Relaxed structures: P-3m1 Sb2Te(0001) on I4/mmm HfH2(101)

8 cells of Sb2Te(0001) on 14 of HfH2(101), with [1-540] along [21-2]; the film is strained by +4.0% and −0.7% in the plane and −2.3% along its normal. The learned potential PET-MAD placed the film on the substrate, for up to three pairs of terminations. DFT then relaxed up to 6 Å on each side of the interface, with the rest of the substrate held and the rest of the film rigid, and the same atoms of each slab alone.

The interface (112 H, 56 Hf, 48 Sb and 24 Te atoms), relaxed in r2SCAN+rVV10:
240
Lattice="-11.191 2.9256 0 -0.804 -11.7026 0 0 0 40.32" pbc="T T F"
H -3.069 -10.287 6.91
H -11.005 -7.361 6.91
H -7.751 -7.361 6.91
H -4.496 -7.361 6.91
H -1.241 -7.361 6.91
H -9.177 -4.435 6.91
H -5.922 -4.435 6.91
H -2.667 -4.435 6.91
H -10.603 -1.51 6.91
H -7.349 -1.51 6.91
H -4.094 -1.51 6.91
H -0.839 -1.51 6.91
H -8.775 1.416 6.91
H -5.52 1.416 6.91
Hf -7.924 -9.292 7.722
Hf -4.669 -9.292 7.722
Hf -1.414 -9.292 7.722
Hf -9.35 -6.366 7.722
Hf -6.096 -6.366 7.722
Hf -2.841 -6.366 7.722
Hf -10.777 -3.441 7.722
Hf -7.522 -3.441 7.722
Hf -4.267 -3.441 7.722
Hf -1.012 -3.441 7.722
Hf -8.949 -0.515 7.722
Hf -5.694 -0.515 7.722
Hf -2.439 -0.515 7.722
Hf -10.375 2.41 7.722
H -1.634 -11.191 8.408
H -9.57 -8.266 8.408
H -6.315 -8.266 8.408
H -3.06 -8.266 8.408
H -10.997 -5.34 8.408
H -7.742 -5.34 8.408
H -4.487 -5.34 8.408
H -1.232 -5.34 8.408
H -9.168 -2.415 8.408
H -5.913 -2.415 8.408
H -2.658 -2.415 8.408
H -10.595 0.511 8.408
H -7.34 0.511 8.408
H -4.085 0.511 8.408
H -8.155 -9.146 9.738
H -4.9 -9.146 9.738
H -1.646 -9.146 9.738
H -9.582 -6.221 9.738
H -6.327 -6.221 9.738
H -3.072 -6.221 9.738
H -11.008 -3.295 9.738
H -7.753 -3.295 9.738
H -4.498 -3.295 9.738
H -1.244 -3.295 9.738
H -9.18 -0.37 9.738
H -5.925 -0.37 9.738
H -2.67 -0.369 9.738
H -10.606 2.556 9.738
Hf -1.848 -11.054 10.475
Hf -9.784 -8.129 10.475
Hf -6.53 -8.129 10.475
Hf -3.275 -8.129 10.475
Hf -11.211 -5.203 10.475
Hf -7.956 -5.203 10.475
Hf -4.701 -5.203 10.475
Hf -1.446 -5.203 10.475
Hf -9.382 -2.277 10.475
Hf -6.128 -2.277 10.475
Hf -2.873 -2.277 10.475
Hf -10.809 0.648 10.475
Hf -7.554 0.648 10.475
Hf -4.299 0.648 10.475
H -6.726 -10.038 11.143
H -3.471 -10.038 11.143
H -11.407 -7.113 11.143
H -8.152 -7.113 11.143
H -4.897 -7.113 11.143
H -1.643 -7.113 11.143
H -9.579 -4.187 11.143
H -6.324 -4.187 11.143
H -3.069 -4.187 11.143
H -11.005 -1.261 11.143
H -7.75 -1.261 11.143
H -4.495 -1.261 11.143
H -1.241 -1.261 11.143
H -9.177 1.664 11.143
H -2.085 -10.909 12.484
H -10.008 -8.001 12.491
H -6.735 -8.011 12.501
H -3.488 -7.988 12.495
H -8.157 -5.069 12.493
H -4.913 -5.066 12.501
H -11.42 -5.042 12.482
H -1.658 -5.038 12.498
H -9.586 -2.115 12.507
H -6.338 -2.131 12.513
H -3.107 -2.128 12.503
H -11.032 0.801 12.501
H -7.764 0.778 12.511
H -4.523 0.779 12.508
Hf -11.659 -6.952 13.12
Hf -8.373 -6.992 13.146
Hf -1.868 -6.947 13.137
Hf -9.789 -4.021 13.147
Hf -6.954 -9.909 13.2
Hf -3.717 -9.89 13.176
Hf -5.115 -6.981 13.169
Hf -6.539 -4.03 13.178
Hf -3.307 -4.022 13.169
Hf -11.224 -1.096 13.164
Hf -7.968 -1.115 13.209
Hf -4.731 -1.113 13.21
Hf -1.501 -1.099 13.154
Hf -9.4 1.797 13.167
H -2.067 -8.855 13.831
H -9.993 -5.958 13.784
H -6.741 -5.967 13.845
H -11.03 2.824 13.822
H -8.576 -8.903 13.881
H -5.328 -8.886 13.893
H -3.489 -5.938 13.872
H -11.412 -3.015 13.861
H -8.15 -3.032 13.895
H -4.91 -3.026 13.913
H -1.661 -3.011 13.877
H -9.588 -0.111 13.899
H -6.342 -0.11 13.929
H -3.1 -0.088 13.895
H -11.811 -6.843 15.135
H -3.851 -9.747 15.238
H -8.527 -6.929 15.169
H -5.244 -6.882 15.208
H -1.997 -6.809 15.172
H -6.645 -3.962 15.237
H -9.917 -3.927 15.181
H -3.411 -3.935 15.217
H -11.365 -1.007 15.214
H -1.633 -1.002 15.194
H -9.569 1.857 15.222
H -7.117 -9.812 15.286
H -8.111 -1.062 15.296
H -4.838 -1.019 15.294
Hf -10.148 -5.859 15.745
Hf -0.807 -11.679 15.79
Hf -6.892 -5.898 15.82
Hf -2.209 -8.7 15.853
Hf -3.624 -5.838 15.859
Hf -11.546 -2.905 15.866
Hf -1.792 -2.897 15.865
Hf -8.798 -8.798 15.951
Hf -5.49 -8.748 15.971
Hf -8.276 -3.017 15.976
Hf -4.999 -2.956 15.993
Hf -9.77 -0.051 15.985
Hf -6.485 -0.037 16.016
Hf -3.196 0.063 15.97
H -11.677 -4.839 16.246
H -10.394 -7.725 16.386
H -8.513 -4.986 16.44
H -2.306 -10.602 16.468
H -0.161 -1.853 16.535
H -7.139 -7.777 16.566
H -3.796 -7.748 16.568
H -5.271 -4.95 16.563
H -1.943 -4.835 16.566
H -9.881 -2.006 16.605
H -3.347 -1.876 16.589
H -6.627 -1.994 16.674
H -8.109 0.968 16.668
H -4.816 1.015 16.676
Sb -1.271 -7.523 18.567
Sb -9.628 -8.306 18.791
Sb -8.162 -3.968 18.809
Sb -4.01 -3.636 18.764
Sb -10.593 -0.417 18.812
Sb -2.282 0.252 18.828
Sb -5.523 -7.987 18.852
Sb -6.435 -0.122 18.977
Sb -1.628 -4.811 20.042
Sb -10.109 -5.72 20.108
Sb -5.917 -5.33 20.189
Sb -11.068 2.089 20.213
Sb -3.224 -8.89 20.342
Sb -7.512 -9.355 20.486
Sb -8.426 -1.592 20.484
Sb -4.181 -1.181 20.461
Sb -5.261 -10.446 22.541
Sb -0.983 -10.072 22.529
Sb -7.892 -6.776 22.507
Sb -3.594 -6.421 22.509
Sb -10.488 -3.124 22.518
Sb -6.188 -2.768 22.533
Sb -1.878 -2.42 22.493
Sb -8.782 0.908 22.539
Sb -9.904 -8.273 24.021
Sb -5.606 -7.907 24.021
Sb -1.309 -7.542 24.021
Sb -8.203 -4.25 24.021
Sb -3.906 -3.885 24.021
Sb -10.8 -0.593 24.021
Sb -6.503 -0.227 24.021
Sb -2.206 0.138 24.021
Te -7.58 -9.334 26.496
Te -3.283 -8.968 26.496
Te -10.177 -5.677 26.496
Te -5.88 -5.311 26.496
Te -1.583 -4.945 26.496
Te -8.477 -1.654 26.496
Te -4.18 -1.288 26.496
Te -11.074 2.003 26.496
Sb -5.291 -10.442 28.149
Sb -0.994 -10.076 28.149
Sb -7.888 -6.785 28.149
Sb -3.591 -6.419 28.149
Sb -10.485 -3.128 28.149
Sb -6.188 -2.762 28.149
Sb -1.891 -2.396 28.149
Sb -8.784 0.895 28.149
Te -9.937 -8.312 30.048
Te -5.64 -7.946 30.048
Te -1.343 -7.581 30.048
Te -8.237 -4.289 30.048
Te -3.94 -3.924 30.048
Te -10.834 -0.632 30.048
Te -6.537 -0.266 30.048
Te -2.24 0.099 30.048
Sb -7.664 -9.455 31.985
Sb -3.367 -9.09 31.985
Sb -10.261 -5.798 31.985
Sb -5.964 -5.432 31.985
Sb -1.667 -5.067 31.985
Sb -8.56 -1.776 31.985
Sb -4.263 -1.41 31.985
Sb -11.157 1.882 31.985
Te -1.097 -10.217 33.622
Te -7.991 -6.925 33.622
Te -3.694 -6.56 33.622
Te -10.588 -3.268 33.622
Te -6.291 -2.903 33.622
Te -1.994 -2.537 33.622
Te -8.887 0.754 33.622
Te -4.59 1.12 33.622

The strained slab of P-3m1 Sb2Te(0001) alone (48 Sb and 24 Te atoms), relaxed in r2SCAN+rVV10:
72
Lattice="-11.191 2.9256 0 -0.804 -11.7026 0 0 0 28" pbc="T T F"
Sb -9.814 -8.185 6.537
Sb -5.518 -7.819 6.538
Sb -1.22 -7.453 6.538
Sb -8.114 -4.162 6.537
Sb -3.817 -3.796 6.538
Sb -10.711 -0.505 6.538
Sb -6.414 -0.139 6.537
Sb -2.116 0.227 6.538
Sb -7.534 -9.301 8.035
Sb -3.237 -8.935 8.035
Sb -10.131 -5.644 8.035
Sb -5.834 -5.278 8.035
Sb -1.537 -4.912 8.035
Sb -8.43 -1.621 8.034
Sb -4.134 -1.255 8.034
Sb -11.027 2.036 8.035
Sb -5.26 -10.44 10.335
Sb -0.963 -10.075 10.336
Sb -7.856 -6.783 10.336
Sb -3.559 -6.418 10.336
Sb -10.453 -3.126 10.335
Sb -6.156 -2.761 10.336
Sb -1.859 -2.395 10.335
Sb -8.753 0.897 10.336
Sb -9.879 -8.272 11.82
Sb -5.582 -7.906 11.82
Sb -1.285 -7.541 11.82
Sb -8.179 -4.249 11.82
Sb -3.882 -3.884 11.82
Sb -10.775 -0.592 11.82
Sb -6.478 -0.227 11.82
Sb -2.181 0.139 11.82
Te -7.556 -9.333 14.294
Te -3.259 -8.967 14.294
Te -10.153 -5.676 14.294
Te -5.856 -5.31 14.294
Te -1.559 -4.944 14.294
Te -8.452 -1.653 14.294
Te -4.155 -1.287 14.294
Te -11.049 2.004 14.294
Sb -5.267 -10.441 15.948
Sb -0.97 -10.075 15.948
Sb -7.864 -6.784 15.948
Sb -3.566 -6.418 15.948
Sb -10.46 -3.127 15.948
Sb -6.163 -2.761 15.948
Sb -1.866 -2.396 15.948
Sb -8.76 0.896 15.948
Te -9.913 -8.311 17.847
Te -5.616 -7.946 17.847
Te -1.319 -7.58 17.847
Te -8.213 -4.288 17.847
Te -3.915 -3.923 17.847
Te -10.809 -0.631 17.847
Te -6.512 -0.266 17.847
Te -2.215 0.1 17.847
Sb -7.64 -9.454 19.784
Sb -3.342 -9.089 19.784
Sb -10.236 -5.797 19.784
Sb -5.939 -5.432 19.784
Sb -1.642 -5.066 19.784
Sb -8.536 -1.775 19.784
Sb -4.239 -1.409 19.784
Sb -11.133 1.882 19.784
Te -1.073 -10.216 21.421
Te -7.967 -6.925 21.421
Te -3.67 -6.559 21.421
Te -10.563 -3.267 21.421
Te -6.266 -2.902 21.421
Te -1.969 -2.536 21.421
Te -8.863 0.755 21.421
Te -4.566 1.121 21.421

The interface (112 H, 56 Hf, 48 Sb and 24 Te atoms), relaxed in r2SCAN+rVV10:
240
Lattice="-11.191 2.9256 0 -0.804 -11.7026 0 0 0 40.32" pbc="T T F"
H -3.069 -10.287 6.843
H -11.005 -7.361 6.843
H -7.751 -7.361 6.843
H -4.496 -7.361 6.843
H -1.241 -7.361 6.843
H -9.177 -4.435 6.843
H -5.922 -4.435 6.843
H -2.667 -4.435 6.843
H -10.603 -1.51 6.843
H -7.349 -1.51 6.843
H -4.094 -1.51 6.843
H -0.839 -1.51 6.843
H -8.775 1.416 6.843
H -5.52 1.416 6.843
Hf -7.924 -9.292 7.654
Hf -4.669 -9.292 7.654
Hf -1.414 -9.292 7.654
Hf -9.35 -6.366 7.654
Hf -6.096 -6.366 7.654
Hf -2.841 -6.366 7.654
Hf -10.777 -3.441 7.654
Hf -7.522 -3.441 7.654
Hf -4.267 -3.441 7.654
Hf -1.012 -3.441 7.654
Hf -8.949 -0.515 7.654
Hf -5.694 -0.515 7.654
Hf -2.439 -0.515 7.654
Hf -10.375 2.41 7.654
H -1.634 -11.191 8.34
H -9.57 -8.266 8.34
H -6.315 -8.266 8.34
H -3.06 -8.266 8.34
H -10.997 -5.34 8.34
H -7.742 -5.34 8.34
H -4.487 -5.34 8.34
H -1.232 -5.34 8.34
H -9.168 -2.415 8.34
H -5.913 -2.415 8.34
H -2.658 -2.415 8.34
H -10.595 0.511 8.34
H -7.34 0.511 8.34
H -4.085 0.511 8.34
H -8.155 -9.146 9.671
H -4.9 -9.146 9.671
H -1.646 -9.146 9.671
H -9.582 -6.221 9.671
H -6.327 -6.221 9.671
H -3.072 -6.221 9.671
H -11.008 -3.295 9.671
H -7.753 -3.295 9.671
H -4.498 -3.295 9.671
H -1.244 -3.295 9.671
H -9.18 -0.37 9.671
H -5.925 -0.37 9.671
H -2.67 -0.369 9.671
H -10.606 2.556 9.671
Hf -1.848 -11.054 10.407
Hf -9.784 -8.129 10.407
Hf -6.53 -8.129 10.407
Hf -3.275 -8.129 10.407
Hf -11.211 -5.203 10.407
Hf -7.956 -5.203 10.407
Hf -4.701 -5.203 10.407
Hf -1.446 -5.203 10.407
Hf -9.382 -2.277 10.407
Hf -6.128 -2.277 10.407
Hf -2.873 -2.277 10.407
Hf -10.809 0.648 10.407
Hf -7.554 0.648 10.407
Hf -4.299 0.648 10.407
H -6.726 -10.038 11.076
H -3.471 -10.038 11.076
H -11.407 -7.113 11.076
H -8.152 -7.113 11.076
H -4.897 -7.113 11.076
H -1.643 -7.113 11.076
H -9.579 -4.187 11.076
H -6.324 -4.187 11.076
H -3.069 -4.187 11.076
H -11.005 -1.261 11.076
H -7.75 -1.261 11.076
H -4.495 -1.261 11.076
H -1.241 -1.261 11.076
H -9.177 1.664 11.076
H -2.057 -10.903 12.432
H -6.735 -7.968 12.428
H -3.487 -7.985 12.442
H -10.001 -7.944 12.423
H -4.913 -5.057 12.445
H -1.684 -5.06 12.438
H -11.438 -5.036 12.441
H -8.173 -5.044 12.442
H -9.625 -2.135 12.426
H -6.347 -2.149 12.433
H -3.092 -2.145 12.437
H -11.052 0.798 12.416
H -7.785 0.798 12.425
H -4.5 0.782 12.429
Hf -9.443 1.853 13.033
Hf -6.948 -9.885 13.059
Hf -3.678 -9.893 13.109
Hf -5.112 -6.951 13.123
Hf -1.883 -6.951 13.126
Hf -11.641 -6.929 13.105
Hf -8.377 -6.939 13.104
Hf -9.825 -4.03 13.105
Hf -6.546 -4.048 13.125
Hf -3.305 -4.039 13.14
Hf -11.268 -1.101 13.088
Hf -7.998 -1.121 13.063
Hf -4.724 -1.127 13.107
Hf -1.483 -1.106 13.111
H -8.576 -8.89 13.746
H -9.596 -0.069 13.728
H -5.302 -8.88 13.795
H -6.731 -5.953 13.84
H -9.997 -5.934 13.845
H -11.431 -3.012 13.822
H -8.177 -3.037 13.806
H -1.682 -3.011 13.828
H -6.36 -0.103 13.753
H -3.101 -0.104 13.811
H -11.041 2.865 13.786
H -2.057 -8.862 13.858
H -3.487 -5.943 13.854
H -4.925 -3.037 13.851
H -7.059 -9.806 15.079
H -8.161 -1.056 15.091
H -11.401 -0.965 15.131
H -9.584 1.995 15.074
H -3.794 -9.802 15.161
H -8.496 -6.852 15.159
H -5.224 -6.874 15.203
H -1.976 -6.862 15.183
H -11.746 -6.816 15.151
H -9.955 -3.961 15.163
H -6.701 -3.99 15.204
H -3.438 -3.931 15.239
H -4.886 -1.062 15.161
H -1.626 -0.978 15.168
H -8.081 1.009 15.574
Hf -8.683 -8.781 15.736
Hf -9.771 0.069 15.709
Hf -5.422 -8.815 15.784
Hf -11.986 -8.723 15.788
Hf -8.346 -2.949 15.825
Hf -6.53 -0.032 15.752
Hf -2.164 -8.771 15.912
Hf -10.111 -5.86 15.895
Hf -6.876 -5.915 15.929
Hf -3.576 -5.869 15.937
Hf -11.537 -2.864 15.855
Hf -5.113 -2.944 15.935
Hf -1.795 -2.862 15.903
Hf -3.283 0.001 15.867
H -9.883 -1.795 16.289
H -4.933 0.965 16.32
H -2.431 -10.761 16.446
H -10.221 -7.825 16.411
H -7.029 -7.897 16.479
H -11.706 -4.759 16.452
H -6.737 -1.909 16.508
H -11.29 1.083 16.451
H -3.818 -7.839 16.561
H -8.451 -4.86 16.553
H -5.208 -4.894 16.617
H -1.92 -4.792 16.553
H -3.437 -1.918 16.587
Te -8.172 1.027 18.14
Te -11.77 -6.822 18.338
Te -4.565 -10.569 18.61
Te -9.947 -3.061 18.554
Te -7.231 -6.5 18.819
Te -3.01 -6.143 18.826
Te -1.302 -2.397 18.823
Te -5.447 -2.724 18.871
Sb -5.92 -0.135 20.212
Sb -10.128 -0.541 20.283
Sb -4.99 -7.623 20.353
Sb -9.289 -8.23 20.465
Sb -0.689 -7.449 20.497
Sb -7.55 -4.128 20.541
Sb -1.647 0.281 20.505
Sb -3.222 -3.712 20.57
Te -7.121 -9.246 22.134
Te -2.728 -8.892 22.247
Te -9.656 -5.625 22.25
Te -5.377 -5.248 22.316
Te -0.926 -4.904 22.312
Te -7.895 -1.55 22.348
Te -3.603 -1.127 22.304
Te -10.47 2.038 22.276
Sb -4.774 -10.42 24.229
Sb -11.668 -7.129 24.229
Sb -7.371 -6.763 24.229
Sb -3.074 -6.397 24.229
Sb -9.968 -3.106 24.229
Sb -5.67 -2.74 24.229
Sb -1.373 -2.374 24.229
Sb -8.267 0.917 24.229
Te -9.376 -8.231 25.886
Te -5.079 -7.865 25.886
Te -0.782 -7.5 25.886
Te -7.676 -4.208 25.886
Te -3.379 -3.843 25.886
Te -10.273 -0.551 25.886
Te -5.975 -0.186 25.886
Te -1.678 0.18 25.886
Sb -7.054 -9.295 28.363
Sb -2.757 -8.929 28.363
Sb -9.651 -5.638 28.363
Sb -5.354 -5.272 28.363
Sb -1.057 -4.906 28.363
Sb -7.95 -1.615 28.363
Sb -3.653 -1.249 28.363
Sb -10.547 2.042 28.363
Sb -4.774 -10.414 29.837
Sb -11.668 -7.123 29.837
Sb -7.371 -6.757 29.837
Sb -3.074 -6.391 29.837
Sb -9.967 -3.1 29.837
Sb -5.67 -2.734 29.837
Sb -1.373 -2.369 29.837
Sb -8.267 0.923 29.837
Sb -9.396 -8.262 32.117
Sb -5.099 -7.896 32.117
Sb -0.802 -7.53 32.117
Sb -7.696 -4.239 32.117
Sb -3.398 -3.873 32.117
Sb -10.292 -0.582 32.117
Sb -5.995 -0.216 32.117
Sb -1.698 0.15 32.117
Sb -7.12 -9.384 33.6
Sb -2.823 -9.019 33.6
Sb -9.717 -5.727 33.6
Sb -5.42 -5.362 33.6
Sb -1.122 -4.996 33.6
Sb -8.016 -1.705 33.6
Sb -3.719 -1.339 33.6
Sb -10.613 1.952 33.6

The strained slab of P-3m1 Sb2Te(0001) alone (48 Sb and 24 Te atoms), relaxed in r2SCAN+rVV10:
72
Lattice="-11.191 2.9256 0 -0.804 -11.7026 0 0 0 28" pbc="T T F"
Te -4.628 -10.312 6.557
Te -11.521 -7.021 6.557
Te -7.225 -6.655 6.556
Te -2.927 -6.289 6.558
Te -9.821 -2.998 6.555
Te -5.524 -2.633 6.557
Te -1.227 -2.267 6.556
Te -8.121 1.024 6.556
Sb -9.256 -8.145 8.191
Sb -4.959 -7.779 8.19
Sb -0.661 -7.413 8.19
Sb -7.556 -4.122 8.19
Sb -3.258 -3.755 8.191
Sb -10.152 -0.465 8.19
Sb -5.856 -0.099 8.191
Sb -1.558 0.267 8.19
Te -6.98 -9.284 10.13
Te -2.683 -8.918 10.13
Te -9.576 -5.627 10.13
Te -5.28 -5.261 10.13
Te -0.982 -4.896 10.13
Te -7.877 -1.604 10.13
Te -3.579 -1.238 10.13
Te -10.473 2.053 10.13
Sb -4.729 -10.444 12.046
Sb -11.623 -7.152 12.046
Sb -7.326 -6.787 12.046
Sb -3.029 -6.421 12.046
Sb -9.923 -3.13 12.046
Sb -5.626 -2.764 12.046
Sb -1.329 -2.398 12.046
Sb -8.223 0.893 12.046
Te -9.331 -8.255 13.703
Te -5.034 -7.889 13.703
Te -0.737 -7.524 13.703
Te -7.631 -4.232 13.703
Te -3.334 -3.867 13.703
Te -10.228 -0.575 13.703
Te -5.931 -0.21 13.703
Te -1.634 0.156 13.703
Sb -7.009 -9.319 16.18
Sb -2.712 -8.953 16.18
Sb -9.606 -5.662 16.18
Sb -5.309 -5.296 16.18
Sb -1.012 -4.93 16.18
Sb -7.906 -1.639 16.18
Sb -3.609 -1.273 16.18
Sb -10.502 2.018 16.18
Sb -4.729 -10.438 17.653
Sb -11.623 -7.147 17.653
Sb -7.326 -6.781 17.653
Sb -3.029 -6.415 17.653
Sb -9.923 -3.124 17.653
Sb -5.626 -2.758 17.653
Sb -1.329 -2.392 17.653
Sb -8.222 0.899 17.653
Sb -9.351 -8.286 19.934
Sb -5.054 -7.92 19.934
Sb -0.757 -7.554 19.934
Sb -7.651 -4.263 19.934
Sb -3.354 -3.897 19.934
Sb -10.248 -0.606 19.934
Sb -5.95 -0.24 19.934
Sb -1.653 0.126 19.934
Sb -7.075 -9.408 21.417
Sb -2.778 -9.043 21.417
Sb -9.672 -5.751 21.417
Sb -5.375 -5.386 21.417
Sb -1.078 -5.02 21.417
Sb -7.971 -1.728 21.417
Sb -3.674 -1.363 21.417
Sb -10.568 1.929 21.417
